Relaxed structures: Pm-3m AuZn(110) on I4/mmm Li2CN2(213)

6 cells of AuZn(110) on 2 of Li2CN2(213), with [1-10] along [3-3-1]; the film is strained by +0.0% and −2.8% in the plane and +2.1% along its normal. The learned potential PET-MAD placed the film on the substrate, for up to three pairs of terminations. DFT then relaxed up to 6 Å on each side of the interface, with the rest of the substrate held and the rest of the film rigid, and the same atoms of each slab alone.

The interface (36 Au, 26 C, 52 Li, 52 N and 36 Zn atoms), relaxed in r2SCAN+rVV10:
202
Lattice="-3.7595 8.0232 0 -10.1284 0 0 0 0 44.8" pbc="T T F"
N -8.11 3.147 6.738
N -3.046 3.147 6.738
Li -11.769 4.473 6.884
Li -6.705 4.473 6.884
C -9.196 3.245 7.254
C -4.132 3.245 7.254
Li -6.765 2.143 7.632
Li -1.701 2.143 7.632
N -10.312 3.351 7.795
N -5.248 3.351 7.795
N -11.872 6.058 8.085
N -6.808 6.058 8.085
Li -10.494 7.344 8.446
Li -5.43 7.344 8.446
C -12.939 6.221 8.647
C -7.875 6.221 8.647
Li -10.409 4.945 8.99
Li -5.345 4.945 8.99
N -8.95 6.385 9.224
N -3.886 6.385 9.224
N -6.786 1.079 9.368
N -1.722 1.079 9.368
Li -10.35 2.509 9.643
Li -5.286 2.509 9.643
C -7.829 1.257 9.993
C -2.765 1.257 9.993
Li -5.29 0.033 10.383
Li -0.226 0.033 10.383
N -8.869 1.434 10.612
N -3.805 1.434 10.612
N -10.527 4.144 10.883
N -5.462 4.144 10.883
Li -9.066 5.577 11.095
Li -4.002 5.577 11.095
C -11.585 4.336 11.466
C -6.521 4.336 11.466
Li -9.046 3.111 11.801
Li -3.981 3.111 11.801
N -7.584 4.527 12.048
N -2.519 4.527 12.048
N -9.223 7.265 12.266
N -4.159 7.265 12.266
Li -9.056 0.649 12.512
Li -3.991 0.649 12.512
C -10.283 7.437 12.867
C -5.219 7.437 12.867
Li -12.815 6.202 13.221
Li -7.751 6.202 13.221
N -11.343 7.609 13.467
N -6.279 7.609 13.467
N -9.223 2.323 13.685
N -4.159 2.323 13.685
Li -7.751 3.731 13.931
Li -2.687 3.731 13.931
C -10.283 2.496 14.286
C -5.219 2.496 14.286
Li -7.751 1.26 14.64
Li -2.687 1.26 14.64
N -11.343 2.668 14.886
N -6.279 2.668 14.886
N -7.918 5.405 15.105
N -2.854 5.405 15.105
Li -11.511 6.813 15.35
Li -6.446 6.813 15.35
C -8.978 5.578 15.705
C -3.914 5.578 15.705
Li -11.511 4.342 16.06
Li -6.446 4.342 16.06
N -10.038 5.75 16.305
N -4.974 5.75 16.305
N -7.918 0.464 16.524
N -2.854 0.464 16.524
Li -6.446 1.872 16.769
Li -1.382 1.872 16.769
C -8.978 0.636 17.124
C -3.914 0.636 17.124
Li -10.206 7.424 17.479
Li -5.142 7.424 17.479
N -10.038 0.809 17.724
N -4.974 0.809 17.724
N -11.678 3.546 17.943
N -6.614 3.546 17.943
Li -10.206 4.954 18.188
Li -5.142 4.954 18.188
C -7.674 3.719 18.543
C -2.609 3.719 18.543
Li -10.206 2.483 18.898
Li -5.142 2.483 18.898
N -8.734 3.891 19.143
N -3.669 3.891 19.143
N -5.306 6.634 19.344
N -10.347 6.623 19.354
Li -5.161 0.032 19.61
Li -0.112 0.051 19.613
C -11.426 6.835 19.898
C -6.367 6.832 19.928
Li -8.864 5.572 20.299
Li -3.824 5.584 20.251
N -12.503 7.048 20.444
N -7.426 7.029 20.515
N -10.374 1.722 20.844
N -5.346 1.707 20.815
Li -3.835 3.113 21.018
Li -8.824 3.094 21.075
C -1.307 1.897 21.438
C -6.343 1.857 21.516
Li -8.847 0.639 21.716
Li -3.809 0.646 21.701
N -2.377 2.069 22.021
N -3.941 4.779 22.125
N -7.35 2.005 22.213
N -8.887 4.758 22.194
Li -12.611 6.153 22.228
Li -7.493 6.168 22.363
C -10.04 4.908 22.603
C -4.998 4.982 22.719
N -11.182 5.059 22.988
Li -2.467 3.801 23.066
Li -7.459 3.804 23.239
N -6.046 5.185 23.312
N -12.777 7.697 23.507
N -7.695 7.837 23.57
Li -2.632 1.289 23.884
C -10.071 0.076 23.968
Li -7.434 0.898 23.976
C -8.792 7.668 24.075
Li -11.453 6.375 24.378
Li -6.093 6.8 24.44
N -0.991 0.475 24.474
N -9.89 7.516 24.603
Zn -10.836 1.571 26.221
Zn -5.269 4.294 26.317
Au -3.034 2.853 26.507
Zn -8.196 2.878 26.641
Au -10.464 4.221 26.618
Zn -9.91 6.915 26.566
Au -5.804 1.802 26.742
Zn -2.66 5.524 26.747
Zn -3.521 0.252 26.777
Au -7.594 5.53 26.776
Au -8.578 0.21 26.905
Au -4.955 6.811 26.924
Au -2.004 0.951 28.843
Zn -1.698 3.583 28.866
Zn -9.06 4.857 28.893
Au -8.673 7.568 28.92
Zn -7.14 0.966 28.98
Au -9.503 2.228 29.028
Zn -4.355 2.2 28.963
Au -6.717 3.617 29.02
Au -4.006 4.817 29.039
Au -11.325 6.251 28.957
Zn -6.329 6.283 29.098
Zn -3.554 7.523 29.085
Zn -3.45 0.233 31.149
Au -5.763 1.542 31.234
Zn -0.756 1.537 31.237
Au -10.432 4.227 31.176
Zn -12.72 5.584 31.226
Zn -10.002 6.913 31.245
Au -8.532 0.249 31.267
Zn -8.09 2.906 31.251
Au -3.022 2.905 31.262
Zn -5.37 4.222 31.279
Au -7.725 5.574 31.261
Au -4.925 6.893 31.31
Zn -7.168 0.893 33.514
Au -2.104 0.893 33.514
Au -9.483 2.23 33.514
Zn -4.419 2.23 33.514
Zn -11.798 3.568 33.514
Au -6.734 3.568 33.514
Zn -9.048 4.905 33.514
Au -3.984 4.905 33.514
Au -11.363 6.242 33.514
Zn -6.299 6.242 33.514
Zn -13.678 7.579 33.514
Au -8.613 7.579 33.514
Au -8.542 0.223 35.741
Au -5.792 1.56 35.741
Au -3.043 2.897 35.741
Au -10.421 4.235 35.741
Au -7.672 5.572 35.741
Au -4.922 6.909 35.741
Zn -3.479 0.224 35.78
Zn -10.858 1.562 35.78
Zn -8.108 2.899 35.78
Zn -5.359 4.236 35.78
Zn -12.737 5.573 35.78
Zn -9.988 6.91 35.78
Au -2.102 0.885 38.017
Au -9.481 2.222 38.017
Au -6.731 3.559 38.017
Au -3.982 4.896 38.017
Au -11.361 6.234 38.017
Au -8.611 7.571 38.017
Zn -7.165 0.887 38.108
Zn -4.416 2.224 38.108
Zn -11.794 3.561 38.108
Zn -9.045 4.898 38.108
Zn -6.295 6.236 38.108
Zn -13.674 7.573 38.108

The strained slab of Pm-3m AuZn(110) alone (36 Au and 36 Zn atoms), relaxed in r2SCAN+rVV10:
72
Lattice="-3.7595 8.0232 0 -10.1284 0 0 0 0 25.6" pbc="T T F"
Au -8.529 0.218 7.13
Zn -3.466 0.218 7.051
Zn -10.845 1.556 7.052
Au -5.781 1.556 7.132
Zn -8.096 2.892 7.051
Au -3.031 2.892 7.127
Au -10.41 4.231 7.132
Zn -5.343 4.232 7.052
Zn -12.726 5.566 7.051
Au -7.661 5.566 7.129
Zn -9.973 6.905 7.051
Au -4.91 6.906 7.131
Zn -7.16 0.891 9.347
Zn -4.406 2.231 9.346
Zn -11.79 3.564 9.345
Zn -9.036 4.904 9.347
Zn -6.29 6.24 9.345
Zn -13.665 7.579 9.346
Au -2.094 0.889 9.442
Au -9.474 2.23 9.439
Au -6.722 3.565 9.438
Au -3.974 4.906 9.443
Au -11.353 6.238 9.439
Au -8.604 7.579 9.441
Au -8.536 0.229 11.64
Au -5.787 1.566 11.638
Au -3.037 2.903 11.64
Au -10.416 4.24 11.637
Au -7.666 5.577 11.64
Au -4.917 6.915 11.638
Zn -3.472 0.229 11.679
Zn -10.85 1.567 11.678
Zn -8.101 2.904 11.677
Zn -5.352 4.24 11.679
Zn -12.729 5.579 11.679
Zn -9.981 6.915 11.678
Zn -7.16 0.897 13.923
Au -2.096 0.897 13.923
Au -9.475 2.234 13.923
Zn -4.411 2.234 13.923
Zn -11.79 3.571 13.923
Au -6.725 3.571 13.923
Zn -9.04 4.908 13.923
Au -3.976 4.908 13.923
Au -11.355 6.245 13.923
Zn -6.29 6.245 13.923
Zn -13.669 7.583 13.923
Au -8.605 7.583 13.923
Au -8.534 0.227 16.151
Zn -3.47 0.228 16.19
Zn -10.849 1.565 16.19
Au -5.784 1.564 16.151
Zn -8.1 2.902 16.19
Au -3.034 2.901 16.151
Au -10.413 4.238 16.151
Zn -5.35 4.239 16.19
Zn -12.729 5.577 16.19
Au -7.664 5.575 16.151
Zn -9.98 6.914 16.19
Au -4.914 6.912 16.151
Au -2.094 0.888 18.427
Au -9.473 2.225 18.427
Au -6.723 3.562 18.427
Au -3.974 4.9 18.427
Au -11.352 6.237 18.427
Au -8.603 7.574 18.427
Zn -7.157 0.89 18.518
Zn -4.407 2.227 18.518
Zn -11.786 3.565 18.518
Zn -9.037 4.902 18.518
Zn -6.287 6.239 18.518
Zn -13.666 7.576 18.518
